Relaxed point defects in Cu2GeBeS4 (I-4)

Each is one defect in a periodic cell, named by the atoms that it adds and removes. Nearby atoms may have rearranged, and its site needn't be the most stable one. Unless it was free, the lattice is the bulk crystal's, which may come from another functional.

One Cu vacancy (Be8Cu15Ge8S32), relaxed in r2SCAN:
63
Lattice="-10.4191 0 0 0 -10.4191 0 15.6287 15.6287 10.0977" pbc="T T T"
Ge -2.584 -7.84 0.034
Cu -5.21 -5.21 0
Cu 0 -5.21 0.005
Ge -7.835 -2.579 0.034
S -3.824 -6.451 1.317
S 1.391 -6.465 1.318
S -6.595 -3.968 1.317
S -1.391 -3.955 1.318
S -3.823 -1.257 1.31
S 1.376 -1.215 1.276
S -1.376 1.215 1.276
S -6.597 1.257 1.31
Be -2.604 -5.208 2.519
Be 2.604 -5.211 2.519
Cu -5.206 -2.609 2.52
Cu 0.023 -2.578 2.491
Be -2.595 0.027 2.487
Be 2.595 -0.027 2.487
Cu -5.213 2.609 2.52
Cu -0.023 2.578 2.491
S -3.852 -3.993 3.737
S 1.352 -3.986 3.724
S -1.36 -1.216 3.716
S 3.855 -1.22 3.726
S -3.855 1.22 3.726
S 1.36 1.216 3.716
S -1.352 3.986 3.724
S 3.852 3.993 3.737
Cu -2.599 -2.598 5.048
Ge 0 0 5.033
Ge 5.21 0 5.049
Cu 2.599 2.598 5.048
Ge 0 5.21 5.049
Cu 7.807 2.61 5.05
Ge 5.21 5.21 5.065
Cu 2.612 7.809 5.05
S 3.99 1.355 6.371
S 9.203 1.358 6.361
S 1.224 3.857 6.374
S 6.425 3.85 6.382
S 3.994 6.569 6.382
S 9.196 6.562 6.374
S 1.217 9.061 6.361
S 6.429 9.065 6.371
Be 5.182 2.614 7.611
Be 10.418 2.606 7.579
Cu 2.632 5.187 7.607
Cu 7.787 5.233 7.607
Be 5.237 7.805 7.611
Be 10.42 7.814 7.579
Cu 2.601 10.416 7.578
Cu 7.818 10.422 7.578
S 3.995 3.834 8.821
S 9.164 3.818 8.78
S 6.424 6.586 8.821
S 11.674 6.601 8.78
S 3.952 9.032 8.788
S 9.177 9.034 8.78
S 6.467 11.806 8.788
S 11.661 11.805 8.78
Cu 10.419 5.21 10.093
Ge 7.788 7.794 10.063
Ge 13.05 13.044 10.063
